Relaxed structures: Pt3Fe on amorphous Al2O3

The learned potential PET-MAD made the oxide and the electrode by melting and quenching. DFT then relaxed the atoms toward forces of 0.1 eV/Å.

A periodic stack of oxide and electrode (Al58Fe21O87Pt64), relaxed in r2SCAN:
230
Lattice="10.5 0 0 0 10.5 0 0 0 28.2103" pbc="T T T"
Al 2.717 6.195 0.031
O 9.087 2.493 0.264
O 1.087 6.667 0.437
Al 1.791 3.041 0.486
O 6.63 6.858 0.542
O 9.141 8.438 0.574
Al 8.687 10.247 0.593
O 9.293 5.901 0.724
O 3.497 2.437 0.837
O 2.074 9.554 1.076
Al 4.918 1.396 1.158
O 0.395 3.982 1.277
Al 5.397 5.818 1.288
O 4.408 10.168 1.274
O 0.988 1.498 1.357
O 3.79 6.441 1.539
Al 7.753 7.838 1.471
O 7.238 9.47 1.67
Al 0.259 5.692 1.84
Al 9.597 2.435 1.992
O 8.863 0.752 2.089
O 6.112 1.406 2.425
Al 3.095 9.729 2.514
O 8.226 3.513 2.672
O 6.149 5.131 2.678
Al 7.315 0.134 2.983
Al 1.041 0.987 3.038
O 1.467 6.321 3.017
Al 3.147 6.62 3.141
O 7.738 7.112 3.08
Al 8.017 5.24 3.245
Al 6.887 2.625 3.426
O 9.752 5.602 3.439
O 2.795 0.692 3.496
O 0.172 2.435 3.564
O 0.384 10.021 3.595
O 3.235 8.336 3.68
O 3.689 5.233 4.077
O 6.436 9.488 4.255
O 7.654 1.319 4.372
O 5.528 3.213 4.354
Al 5.493 5.003 4.364
Al 0.494 6.264 4.503
Al 6.944 7.794 4.476
O 7.425 4.864 4.909
O 5.614 6.733 4.946
Al 0.482 3.113 5.178
Al 0.389 9.574 5.226
Al 2.873 0.965 5.302
O 0.82 7.818 5.305
O 1.127 4.837 5.4
Al 2.74 8.363 5.521
O 1.974 2.37 5.643
Al 2.926 4.939 5.701
O 4.591 1.093 5.815
O 2.053 9.978 5.835
Al 5.643 10.141 5.764
O 7.93 7.809 5.937
Al 8.236 1.362 6.036
Al 5.287 2.753 6.045
O 9.409 2.844 5.997
O 9.543 10.35 6.108
O 3.148 6.708 6.162
O 4.495 8.857 6.183
Al 8.095 4.03 6.33
O 4.341 4.183 6.421
Al 4.848 7.148 6.505
O 6.965 2.68 6.638
O 7.09 10.491 6.721
Al 8.363 9.292 6.866
O 8.511 5.232 7.488
Al 7.825 6.812 7.538
O 6.054 6.747 7.696
O 8.626 8.238 8.203
Pt 0.321 0.585 9.001
Pt 2.712 6.535 9.165
Pt 1.143 4.376 9.345
Fe 5.142 6.414 9.292
Pt 1.481 8.824 9.27
Pt 3.913 4.153 9.439
Pt 8.494 1.518 9.603
Pt 8.989 4.436 9.658
Pt 2.327 2.058 9.766
Pt 4.169 8.631 9.808
Pt 8.921 9.286 9.969
Pt 6.064 2.103 10.069
Pt 0.335 6.645 10.386
Pt 6.436 4.771 10.498
Pt 6.465 9.914 10.621
Pt 8.309 6.796 10.887
Pt 4.079 0.513 10.989
Fe 5.998 7.388 11.002
Pt 10.408 2.493 11.103
Pt 1.378 10.493 11.338
Fe 2.186 4.016 11.459
Pt 3.915 5.854 11.594
Pt 2.373 8.111 11.812
Pt 4.558 3.2 11.9
Fe 9.615 4.858 11.933
Pt 8.572 0.287 12.123
Pt 7.875 2.968 12.074
Pt 10.147 8.52 12.224
Fe 6.009 1.187 12.504
Fe 2.462 1.935 12.461
Pt 4.875 8.943 12.605
Fe 7.558 5.367 12.818
Pt 1.249 5.941 12.851
Fe 5.799 6.431 13.042
Pt 7.506 8.326 12.974
Fe 0.404 1.041 13.257
Pt 0.659 3.456 13.42
Pt 2.758 10.263 13.735
Fe 4.193 1.938 14.049
Pt 3.176 4.292 13.976
Pt 3.512 7.038 14.015
Pt 5.99 3.692 14.054
Pt 9.454 6.532 14.128
Pt 1.09 8.241 14.386
Pt 7.679 1.435 14.483
Pt 8.774 3.893 14.477
Pt 9.558 9.979 14.501
Pt 5.537 10.405 14.639
Fe 2.007 1.903 14.791
Fe 5.765 7.965 14.869
Pt 7.02 5.859 15.363
Pt 0.71 4.952 15.578
Pt 10.133 1.909 15.671
Pt 8.128 8.204 15.737
Pt 4.479 6.169 16.242
Pt 3.79 8.769 16.165
Pt 1.25 10.263 16.171
Pt 4.257 3.518 16.264
Pt 3.623 0.952 16.369
Pt 6.971 3.552 16.589
Fe 8.299 10.473 16.603
Pt 1.47 7.218 16.715
Fe 1.827 2.882 16.837
Fe 9.335 6.345 16.837
Pt 6.181 1.171 16.903
Fe 6.223 9.204 16.925
Fe 9.379 3.994 17.004
Fe 2.524 5.034 17.273
Fe 8.565 1.932 17.711
Pt 10.244 0.009 18.337
Pt 7.677 7.779 18.423
Fe 4.482 2.412 18.497
Pt 7.671 5.215 18.479
Pt 2.386 9.011 18.509
Pt 0.169 2.608 18.615
Pt 4.866 5.017 18.617
Pt 0.241 5.204 18.631
Pt 4.919 7.722 18.555
Pt 10.407 7.796 18.705
Pt 4.706 10.374 18.726
Pt 2.349 1.126 18.8
Fe 2.514 6.585 18.904
Pt 7.559 10.448 18.954
Pt 6.743 2.781 19.181
Pt 2.528 3.759 19.263
Al 6.941 6.161 20.636
Al 8.453 8.774 20.703
O 2.401 6.632 20.756
O 10.014 7.963 20.931
O 6.513 2.542 21.248
O 8.043 10.373 21.326
O 5.455 5.307 21.379
O 7.048 7.81 21.369
Al 3.866 6.078 21.599
Al 0.899 7.096 21.64
O 7.878 5.169 21.895
Al 6.951 0.996 22.064
Al 6.475 4.037 22.225
O 0.407 5.504 22.413
O 4.348 7.553 22.518
Al 5.889 8.414 22.573
O 5.631 10.217 22.631
O 3.061 5.411 23.037
Al 9.239 5.401 23.004
O 1.483 7.897 23.094
O 7.383 1.933 23.5
O 4.636 2.305 23.5
Al 4.617 0.53 23.838
Al 1.505 4.993 23.777
O 9.286 7.027 23.847
Al 3.047 7.15 23.875
O 9.387 3.999 23.993
O 6.192 4.396 23.965
O 6.633 7.675 24.013
O 2.909 0.815 24.39
Al 3.25 2.589 24.623
Al 8.592 2.605 24.584
O 1.691 3.401 24.589
Al 6.022 6.052 24.56
Al 0.367 7.609 24.636
Al 5.92 2.625 24.832
O 3.388 8.732 24.819
O 1.607 6.345 24.954
O 4.444 6.481 25.129
Al 8.189 7.656 25.145
O 0.539 9.449 25.081
O 5.676 0.722 25.228
O 9.873 1.568 25.31
Al 2.219 9.969 25.263
O 8.113 9.463 25.551
O 7.375 2.708 25.868
Al 0.523 2.895 25.935
O 4.368 3.115 25.887
O 7.157 6.35 25.937
Al 9.695 10.346 25.904
Al 4.375 7.937 26.065
O 9.767 7.47 26.213
Al 6.606 10.224 26.331
O 10.322 4.269 26.65
O 5.317 9.138 26.908
O 2.545 10.246 26.966
O 1.448 2.072 27.194
Al 6.816 5.635 27.458
O 3.383 7.64 27.482
O 7.551 0.523 27.588
Al 7.463 2.425 27.644
O 10.158 10.404 27.611
Al 4.309 3.471 27.655
O 7.676 4.258 27.854
O 2.706 4.465 27.931
O 5.19 5.035 27.921
Al 10.065 7.22 27.911
Al 1.276 0.402 28.138
O 5.725 2.328 28.097
Al 9.437 4.227 28.111
Al 3.55 9.337 28.117

A periodic stack of oxide and electrode (Al58Fe21O87Pt64), relaxed in r2SCAN:
230
Lattice="10.5 0 0 0 10.5 0 0 0 27.5127" pbc="T T T"
O 7.2 2.719 0.244
O 2.389 1.931 0.268
O 6.88 7.784 0.516
O 2.224 9.98 0.705
Al 8.324 1.432 0.776
Al 2.199 8.162 0.76
O 4.142 8.203 0.981
Al 0.345 10.151 0.963
O 5.173 3.876 1.069
Al 6.997 4.391 1.128
O 0.35 3.363 1.212
Al 1.462 4.844 1.29
O 2.283 6.551 1.54
Al 2.475 0.971 1.713
O 0.548 8.464 1.689
O 10.407 5.575 1.968
O 8.731 0.838 2.332
O 6.674 5.79 2.289
Al 7.24 7.437 2.258
Al 9.752 3.992 2.433
O 0.891 0.679 2.453
Al 4.207 3.549 2.51
O 8.017 3.828 2.45
O 2.681 4.419 2.678
Al 0.003 7.153 2.716
Al 4.522 8.416 2.679
O 3.75 1.791 2.769
O 6.231 8.675 3.041
O 8.794 7.537 3.095
Al 2.701 6.123 3.182
Al 10.008 1.189 3.462
O 3.708 9.699 3.572
O 4.153 6.961 3.662
O 10.113 2.95 3.814
O 5.176 4.048 3.912
Al 7.079 4.752 3.869
O 1.243 6.673 3.98
Al 4.305 0.815 4.138
O 6.051 0.648 4.537
O 9.008 5.333 4.562
Al 6.473 9.429 4.683
O 6.788 6.362 4.819
Al 8.489 7.052 4.898
O 9.809 0.442 5.038
O 7.52 3.358 5.054
Al 9.271 3.725 5.19
Al 5.158 6.855 5.217
O 7.917 8.814 5.356
Al 4.359 3.976 5.548
Al 3.439 9.252 5.461
O 5.121 8.605 5.55
O 3.463 0.5 5.674
Al 6.703 1.944 5.716
O 10.014 7.709 5.664
Al 1.104 6.95 5.76
O 2.787 3.304 5.893
Al 9.51 9.397 5.934
O 2.315 8.142 5.978
O 4.395 5.606 6.1
O 5.101 2.493 6.165
O 10.166 2.966 6.48
O 1.024 5.394 6.609
O 7.81 1.254 6.823
Al 9.599 1.281 6.854
Al 3.498 1.805 6.934
Al 1.344 3.582 6.992
O 10.055 10.152 7.388
O 1.813 1.865 7.56
Pt 5.005 5.759 8.221
Fe 0.971 5.807 8.44
Pt 7.321 7.033 8.578
Pt 5.059 3.191 9.015
Pt 5.795 9.096 9.016
Pt 7.073 1.026 9.098
Pt 4.311 0.739 9.189
Pt 2.771 4.429 9.297
Pt 3.036 7.26 9.291
Pt 0.311 8.015 9.273
Pt 9.777 1.084 9.435
Fe 1.85 1.674 9.38
Pt 2.166 9.783 9.548
Pt 0.235 3.615 9.615
Pt 9.353 5.845 9.649
Pt 8.491 9.092 9.629
Pt 7.037 4.686 9.741
Pt 5.387 6.828 10.523
Fe 3.393 2.412 10.82
Pt 8.429 2.718 10.858
Pt 1.286 6.115 10.909
Fe 4.224 9.069 10.908
Fe 5.822 1.972 11.054
Pt 0.149 9.914 11.344
Pt 7.872 7.161 11.525
Pt 7.518 10.488 11.57
Pt 0.918 1.984 11.738
Pt 4.975 4.275 11.678
Fe 2.782 0.221 11.79
Fe 2.212 8.347 11.8
Fe 5.115 0.317 12.166
Pt 10.226 4.363 12.24
Pt 2.433 4.323 12.338
Pt 7.52 4.63 12.381
Fe 5.899 8.597 12.355
Pt 10.326 7.558 12.525
Pt 3.998 6.767 12.752
Pt 7.12 2.057 13.183
Fe 3.794 9.238 13.24
Pt 3.676 2.107 13.261
Pt 9.496 0.685 13.409
Pt 8.146 8.812 13.571
Pt 1.354 9.74 13.802
Pt 6.459 6.681 13.947
Pt 9.143 5.875 14.132
Fe 9.454 3.159 14.273
Pt 4.578 4.587 14.296
Pt 1.865 7.045 14.262
Pt 1.192 1.849 14.497
Pt 6.014 10.069 14.471
Pt 1.142 4.498 14.671
Pt 7.274 4.19 15.082
Pt 10.109 8.135 15.246
Pt 3.522 0.285 15.265
Pt 5.471 2.217 15.264
Pt 4.3 7.96 15.35
Pt 8.119 1.504 15.703
Fe 3.029 3.011 15.661
Fe 10.318 0.104 15.757
Fe 9.535 4.501 16.13
Pt 3.053 5.55 16.323
Pt 8.069 9.447 16.309
Pt 5.689 5.934 16.443
Pt 1.89 8.844 16.427
Fe 0.584 6.137 16.596
Pt 8.37 6.694 16.642
Fe 5.919 0.335 16.933
Pt 10.295 2.333 16.965
Fe 6.091 3.668 17.293
Pt 1.875 0.871 17.513
Pt 5.929 8.413 17.456
Fe 8.128 3.389 17.585
Fe 4.003 9.976 17.599
Pt 4.281 2.098 17.682
Pt 1.973 3.547 17.892
Pt 3.548 7.622 18.231
Pt 10.053 10.107 18.214
Pt 7.779 1.11 18.262
Fe 1.891 5.891 18.443
Pt 10.051 4.869 18.542
Pt 7.265 5.408 18.649
Pt 0.221 7.589 18.561
Pt 4.398 5.054 18.653
Pt 8.157 7.99 18.843
Fe 1.944 9.336 18.871
Al 2.934 1.286 19.795
O 7.556 1.327 20.516
O 4.452 1.999 20.507
O 2.198 10.301 20.502
O 7.72 8.928 20.614
O 2.086 2.524 20.838
O 9.927 3.952 20.838
O 4.703 4.659 20.836
O 9.999 1.152 21.016
Al 8.897 2.534 21.018
O 5.133 10.083 21.055
Al 8.686 10.314 21.062
Al 5.832 1.125 21.161
Al 3.642 3.353 21.341
Al 7.457 7.367 21.377
Al 0.787 0.046 21.469
Al 0.988 3.686 21.568
O 5.63 7.374 21.569
O 10.157 9.229 21.738
O 7.342 5.529 21.883
Al 5.562 5.668 21.901
O 2.302 4.805 21.96
Al 4.814 8.842 22.125
O 8.414 2.894 22.726
O 6.128 1.776 22.774
O 8.247 10.451 22.798
O 8.105 7.736 23.024
Al 8.287 4.634 23.083
O 1.231 0.34 23.184
O 3.928 3.208 23.15
O 3.323 8.875 23.202
O 0.721 3.113 23.291
Al 9.334 9.029 23.338
Al 3.266 4.82 23.418
O 4.854 5.644 23.581
Al 7.767 1.422 23.663
O 5.691 9.145 23.674
O 9.697 5.252 23.965
Al 1.833 9.38 23.985
Al 0.515 1.607 24.18
Al 5.133 2.277 24.17
Al 7.062 8.33 24.329
O 0.352 8.473 24.299
Al 0.607 4.388 24.502
O 7.383 4.715 24.645
Al 4.27 9.679 24.648
O 9.404 1.153 24.75
O 2.16 5.265 24.711
O 4.111 0.97 24.762
O 6.663 1.425 25.108
O 8.401 9.188 25.08
Al 5.73 5.369 25.167
O 6.62 7.062 25.52
O 2.632 9.767 25.517
O 1.508 1.871 25.585
O 5.147 3.652 25.594
Al 8.867 4.937 25.71
O 10.255 3.834 25.988
Al 0.182 7.927 25.991
Al 9.119 0.02 26.136
O 9.432 6.695 26.218
O 5.291 9.296 26.151
Al 2.972 0.982 26.265
Al 2.695 5.861 26.341
Al 6.139 0.345 26.413
O 4.437 6.308 26.357
O 1.752 7.372 26.654
Al 7.826 6.956 26.834
O 10.266 9.361 26.909
Al 0.8 2.682 27.122
Al 5.226 7.797 27.108
O 7.673 0.135 27.24
O 4.81 1.236 27.195
Al 5.484 2.85 27.156
O 2.072 4.525 27.22
O 7.7 5.223 27.201
O 9.989 1.217 27.48

A periodic stack of oxide and electrode (Al58Fe21O87Pt64), relaxed in r2SCAN:
230
Lattice="10.5 0 0 0 10.5 0 0 0 27.9457" pbc="T T T"
O 8.599 8.613 0.084
O 6.284 0.321 0.342
O 0.828 0.992 0.308
O 5.979 7.706 0.416
O 8.489 2.135 0.528
Al 6.729 6.16 0.644
Al 6.913 9.158 0.635
Al 9.684 7.407 0.822
Al 10.035 1.724 1.227
Al 3.682 6.351 1.166
Al 2.338 1.688 1.288
O 5.217 5.296 1.282
Al 2.201 9.025 1.451
O 8.225 6.597 1.66
O 0.712 7.957 1.722
Al 7.341 1.174 1.759
O 3.353 3.056 1.931
O 3.499 7.946 2.142
O 2.509 0.131 2.241
O 6.253 2.48 2.201
Al 5.034 3.678 2.192
O 2.457 5.533 2.255
O 7.295 9.843 2.259
O 0.868 2.391 2.365
O 9.155 1.131 2.657
Al 1.302 6.691 2.953
O 10.287 5.826 3.152
Al 8.562 6.264 3.331
Al 2.662 3.928 3.353
Al 10.428 1.632 3.746
O 4.427 4.432 3.751
Al 7.257 9.255 3.905
Al 2.625 0.543 3.982
Al 3.921 8.124 3.96
O 8.173 4.691 4.064
O 5.81 8.215 4.138
O 8.444 7.834 4.156
O 1.961 7.645 4.287
O 3.05 2.22 4.366
O 0.928 0.413 4.61
Al 10.179 4.708 4.582
O 3.697 9.801 4.588
O 1.577 4.655 4.654
O 7.391 0.164 4.918
O 10.152 2.916 4.856
Al 4.585 5.244 5.282
O 4.142 6.923 5.336
O 5.948 2.758 5.497
Al 7.239 4.107 5.464
Al 4.18 2.489 5.745
O 6.244 5.579 5.784
O 9.677 5.897 5.785
Al 5.883 7.487 5.824
Al 9.027 7.504 5.86
Al 1.553 7.74 6.026
Al 7.102 1.425 6.07
O 10.416 8.563 6.101
O 3.65 4.144 6.328
Al 0.646 10.178 6.269
O 8.201 2.883 6.408
Al 1.93 4.676 6.439
Al 3.867 9.931 6.425
Al 9.952 2.596 6.643
O 7.487 7.992 6.577
O 2.199 9.324 6.636
O 4.043 1.098 6.71
O 5.235 8.907 6.823
O 1.73 6.322 7.032
O 10.367 0.954 7.14
O 0.789 3.588 7.138
O 7.144 0.535 7.576
Al 6.827 9.298 7.684
Pt 4.723 5.179 8.769
Fe 1.223 6.402 8.909
Fe 10.46 0.929 9.195
Pt 0.345 3.646 9.255
Pt 5.85 2.988 9.431
Pt 8.227 4.049 9.414
Pt 7.959 1.316 9.464
Pt 0.254 8.939 9.459
Pt 9.443 6.406 9.557
Pt 6.802 6.391 9.724
Pt 8.065 8.698 9.731
Pt 5.28 8.996 9.662
Pt 2.509 2.003 9.802
Pt 3.25 7.266 9.938
Pt 2.735 9.821 9.999
Pt 2.613 4.672 10.203
Pt 4.863 0.93 10.641
Fe 9.354 10.481 11.039
Fe 4.77 5.653 11.107
Fe 0.609 1.505 11.159
Fe 6.671 4.255 11.343
Pt 0.905 7.117 11.313
Fe 7.004 10.239 11.269
Pt 10.241 4.543 11.581
Pt 8.802 2.344 11.692
Fe 0.907 9.692 11.731
Pt 4.476 3.319 11.881
Pt 5.752 7.821 11.858
Pt 8.147 6.204 12.157
Fe 6.45 1.879 12.391
Pt 2.737 0.849 12.461
Pt 1.91 3.405 12.543
Pt 3.238 8.68 12.547
Pt 9.321 8.566 12.581
Pt 2.84 6.037 12.756
Fe 8.157 0.363 13.176
Pt 5.553 10.194 13.245
Pt 5.639 5.722 13.442
Pt 0.275 0.787 13.54
Pt 7.773 3.952 13.557
Pt 0.006 6.178 13.661
Fe 4.519 1.857 13.899
Pt 7.086 7.953 14.083
Pt 10.36 3.364 14.25
Pt 1.126 8.695 14.196
Pt 3.721 4.17 14.458
Pt 4.343 7.755 14.83
Pt 6.857 1.896 14.913
Fe 2.187 2.2 14.921
Pt 3.313 10.392 14.938
Pt 8.976 9.485 15.092
Pt 8.456 6.011 15.28
Pt 2.056 6.226 15.304
Fe 9.295 1.39 15.413
Pt 6.182 4.484 15.802
Pt 6.389 9.904 15.781
Fe 8.527 3.454 16.009
Pt 0.756 0.032 16.233
Pt 4.567 2.357 16.307
Pt 10.392 7.642 16.408
Fe 2.386 3.906 16.518
Fe 0.417 2.532 16.593
Pt 0.018 4.965 16.609
Pt 6.386 7.19 16.557
Pt 4.109 5.878 16.945
Pt 2.501 8.506 16.869
Pt 7.736 1.241 17.386
Pt 4.402 10.438 17.414
Fe 9.08 9.702 17.522
Fe 7.924 5.18 17.633
Pt 2.498 1.629 17.803
Fe 1.815 6.302 18.008
Pt 6.448 3.401 18.323
Pt 8.402 7.513 18.3
Pt 6.719 9.491 18.471
Pt 0.055 0.851 18.608
Pt 9.132 3.212 18.584
Pt 3.933 3.794 18.615
Pt 4.331 8.197 18.75
Pt 1.304 3.741 18.782
Pt 0.526 8.429 18.806
Pt 6.061 6.166 19.02
Fe 2.502 9.972 18.987
Pt 10.094 5.686 19.111
Fe 3.314 6.068 19.322
Al 8.247 9.967 20.342
O 9.611 0.656 20.672
Al 8.289 2.205 20.822
O 0.342 8.833 20.845
O 2.606 10.209 20.941
O 6.728 6.085 21.144
O 3.084 6.573 21.097
O 7.272 0.714 21.224
O 4.753 1.464 21.246
O 6.959 3.479 21.199
O 9.533 6.045 21.195
Al 3.42 8.483 21.22
Al 0.758 0.043 21.333
O 1.304 1.874 21.454
O 5.248 8.927 21.458
Al 3.042 1.682 21.643
Al 8.094 4.925 21.608
Al 9.752 7.743 21.621
O 8.155 8.58 21.563
Al 5.323 3.112 21.687
O 3.572 3.622 21.667
Al 6.566 7.722 21.714
Al 5.729 0.124 21.829
O 9.287 3.387 21.758
Al 2.846 5.171 22.186
Al 0.42 3.146 22.293
O 1.121 4.796 22.592
O 3.043 8.246 23.018
O 0.804 10.187 23.103
O 0.094 7.518 23.206
O 8.421 5.549 23.344
O 3.073 1.366 23.425
Al 10.272 5.788 23.417
O 5.489 3.002 23.46
O 6.127 7.459 23.461
O 5.567 0.146 23.571
O 3.869 5.588 23.645
O 0.436 2.516 23.936
Al 4.329 7.325 23.913
Al 1.434 8.602 23.942
Al 1.527 0.913 24.201
Al 4.626 1.615 24.31
Al 7.243 6.39 24.432
Al 4.91 4.329 24.522
O 0.056 5.261 25.108
Al 5.644 9.708 25.114
O 6.106 5.349 25.159
O 2.069 9.823 25.216
O 3.919 3.109 25.324
O 1.822 7.303 25.335
O 4.453 8.327 25.399
Al 0.296 3.395 25.492
O 8.446 6.994 25.625
O 4.843 0.629 25.822
O 7.165 9.395 25.78
O 1.417 1.654 25.906
O 10.146 9.664 26.131
Al 8.684 8.758 26.224
O 9.228 3.608 26.306
Al 2.91 8.309 26.344
Al 9.145 5.502 26.436
Al 2.738 2.731 26.508
Al 1.433 5.975 26.52
O 1.654 4.131 26.595
Al 1.085 10.447 26.727
O 6.187 2.796 27.009
Al 5.259 1.399 27.347
Al 7.777 3.297 27.322
O 10.38 6.312 27.51
O 2.896 6.681 27.52
O 7.729 5.096 27.572
O 2.274 9.336 27.673
O 3.475 1.761 27.782

A periodic stack of oxide and electrode (Al58Fe21O87Pt64), relaxed in r2SCAN:
230
Lattice="10.5 0 0 0 10.5 0 0 0 27.74" pbc="T T T"
O 8.328 0.03 0.184
O 8.2 2.62 0.449
Al 5.001 4.792 0.423
O 5.452 3.027 0.638
Al 7.74 6.71 0.568
O 5.976 6.196 0.682
O 3.279 4.896 0.897
O 4.687 0.369 0.994
O 3.843 8.172 1.016
Al 2.18 7.271 1.129
O 0.732 6.051 1.2
Al 3 9.82 1.174
Al 0.858 1.75 1.334
O 7.086 8.218 1.545
Al 6.999 2.864 1.655
O 1.487 8.822 1.762
Al 8.619 0.376 1.854
O 2.277 0.792 1.917
O 1.673 3.163 1.857
Al 5.391 7.703 1.866
O 8.524 6.38 2.223
O 7.08 1.159 2.437
O 9.994 1.411 2.401
Al 2.231 4.764 2.445
O 9.316 9.428 2.541
Al 5.475 0.407 2.581
O 6.777 4.166 2.74
Al 10.19 5.989 2.659
O 2.664 6.491 2.725
Al 8.295 8.066 2.875
Al 2.851 2.155 3.052
O 5.318 9.239 3.068
O 5.259 6.679 3.406
Al 0.621 8.866 3.399
O 3.387 3.836 3.511
O 4.466 1.428 3.615
O 0.672 4.901 3.63
O 10.044 7.403 3.812
Al 6.511 5.421 3.902
Al 10.481 1.27 4.088
Al 3.44 7.091 4.213
O 1.638 1.817 4.316
O 2.191 8.473 4.33
O 7.534 8.059 4.505
O 0.114 10.1 4.641
Al 5.904 8.819 4.71
O 9.171 1.961 5.048
Al 3.944 4.298 5.117
O 7.906 5.537 5.156
O 6.255 0.023 5.26
O 5.587 4.778 5.309
O 2.829 5.675 5.328
Al 4.907 1.362 5.398
Al 1.109 5.041 5.356
Al 8.983 7.027 5.365
O 4.385 8.207 5.463
Al 7.656 1.11 5.728
O 6.479 2.41 5.845
Al 2.886 9.196 5.798
O 3.373 0.381 5.937
O 3.757 2.77 6.01
Al 2.145 1.856 6.055
O 1.009 3.487 6.214
O 0.041 6.159 6.166
Al 7.038 4.168 6.267
Al 10.296 9.979 6.421
O 9.486 8.345 6.512
Al 10.01 2.557 6.615
O 0.65 1.097 6.769
O 8.705 0.331 6.913
O 1.475 8.861 6.904
O 8.621 3.607 7.06
Al 0.342 7.477 7.307
Pt 4.485 2.308 8.22
Pt 6.135 4.825 8.741
Pt 8.724 1.122 8.887
Fe 8.395 3.671 8.889
Pt 6.016 7.556 9.016
Pt 6.239 10.451 8.958
Pt 2.416 0.881 9.052
Pt 2.347 3.678 9.24
Pt 3.786 6.085 9.237
Pt 2.431 8.519 9.158
Pt 8.259 6.157 9.392
Fe 6.612 2.427 9.54
Pt 8.312 8.898 9.486
Pt 10.491 4.63 9.718
Pt 0.057 7.429 9.698
Pt 0.299 10.099 9.905
Fe 0.375 2.118 9.979
Fe 4.578 9.152 10.16
Fe 4.548 1.071 10.327
Fe 4.627 3.556 10.267
Pt 8.558 2.234 11.183
Pt 2.78 2.407 11.621
Pt 3.215 5.044 11.612
Pt 3.094 7.662 11.578
Pt 2.856 10.265 11.647
Pt 5.936 7.621 11.728
Pt 5.925 4.973 11.827
Pt 6.06 10.267 11.83
Pt 8.525 4.834 11.866
Pt 0.74 6.135 11.853
Pt 8.73 7.493 11.87
Pt 8.839 10.14 11.904
Pt 6.002 2.384 11.974
Fe 0.673 8.775 12.044
Fe 0.59 0.837 12.091
Pt 0.344 3.432 12.113
Pt 4.086 1.3 13.659
Pt 9.404 1.676 13.694
Pt 4.333 6.574 13.842
Fe 9.897 8.707 13.842
Pt 7.239 8.949 13.834
Pt 4.429 9.208 13.776
Fe 1.45 2.106 13.867
Pt 4.404 3.896 13.906
Pt 1.856 4.679 13.914
Pt 7.06 6.266 13.903
Pt 1.695 7.376 14.009
Fe 6.902 3.694 14.091
Pt 9.746 6.058 14.053
Pt 1.554 10.078 14.079
Pt 6.771 1.145 14.195
Fe 10.231 3.73 14.824
Pt 8.874 10.267 15.471
Pt 3.061 2.411 15.779
Fe 4.527 0.234 15.854
Pt 5.529 5.293 15.895
Fe 2.96 5.89 15.898
Pt 8.479 7.685 15.933
Pt 3.035 8.578 15.919
Fe 5.703 2.607 15.977
Pt 8.337 4.997 15.992
Pt 5.844 8.525 16.038
Pt 0.426 1.627 16.149
Pt 8.263 2.335 16.167
Fe 1.301 4.192 16.206
Pt 0.499 6.792 16.449
Fe 0.631 9.532 16.37
Fe 6.588 0.468 16.736
Fe 2.478 0.313 16.986
Fe 8.732 0.265 17.791
Pt 9.992 3.857 17.784
Pt 4.236 4.154 17.889
Pt 6.831 6.508 17.908
Pt 4.183 6.815 17.897
Pt 4.5 1.559 18.045
Pt 6.884 3.833 17.992
Pt 1.902 5.4 18.224
Fe 9.126 6.145 18.249
Pt 9.685 8.531 18.219
Pt 4.373 9.401 18.185
Pt 1.975 2.65 18.253
Pt 1.886 8.41 18.326
Pt 7.043 9.12 18.389
Pt 0.583 0.323 18.561
Pt 7.018 1.363 18.994
O 9.543 6.055 20.075
Al 10.023 7.726 20.557
O 0.247 0.528 20.678
O 3.161 0.11 21.043
O 7.914 1.692 21.049
O 1.236 8.147 21.072
Al 1.537 9.934 21.129
Al 9.322 4.778 21.266
O 10.28 3.251 21.445
Al 9.607 1.567 21.459
O 7.594 4.378 21.468
O 5.137 2.78 21.554
Al 3.771 1.603 21.663
O 8.981 8.399 21.715
Al 6.868 2.829 21.896
O 0.993 5.63 21.917
O 6.335 7.197 21.949
O 2.756 3.045 22.01
Al 1.27 3.909 22.209
Al 2.163 6.984 22.257
O 3.555 5.7 22.383
O 3.615 8.139 22.462
Al 4.269 4.078 22.556
Al 7.524 8.414 22.62
Al 7.342 5.824 22.731
O 9.131 5.589 22.851
Al 4.84 6.873 22.899
O 1.584 10.134 22.933
Al 3.341 9.743 23.133
O 9.565 0.963 23.197
O 5.834 4.968 23.186
O 7.002 9.913 23.233
O 4.21 0.801 23.256
O 6.808 2.117 23.629
Al 0.124 5.852 23.788
Al 7.897 0.701 23.879
O 0.843 4.156 23.896
O 1.342 7.208 23.954
O 7.606 7.264 24.012
Al 0.491 0.337 24.085
Al 5.148 1.828 24.338
O 4.398 3.412 24.266
O 5.029 6.74 24.733
O 3.302 9.137 24.852
O 1.159 1.719 25.017
Al 5.272 4.922 24.994
Al 0.452 3.328 25.363
O 9.954 5.753 25.437
Al 1.733 8.262 25.396
Al 6.643 7.26 25.481
O 0.76 9.791 25.502
O 8.227 0.435 25.601
O 6.916 5.244 25.725
O 9.24 3.103 25.809
O 5.001 1.033 25.949
Al 8.569 4.776 26.102
O 5.943 9.01 26.122
Al 4.373 9.786 26.085
Al 1.611 0.748 26.48
O 4.348 4.601 26.496
O 1.171 4.323 26.681
Al 7.603 9.531 26.687
O 7.89 7.756 26.773
O 1.556 7.257 26.904
Al 8.897 1.591 26.961
Al 0.264 5.907 27.126
O 2.873 10.117 27.121
O 2.885 2.22 27.151
Al 2.789 3.989 27.182
O 0.237 1.332 27.482
Al 4.535 1.705 27.574
O 8.982 5.521 27.642
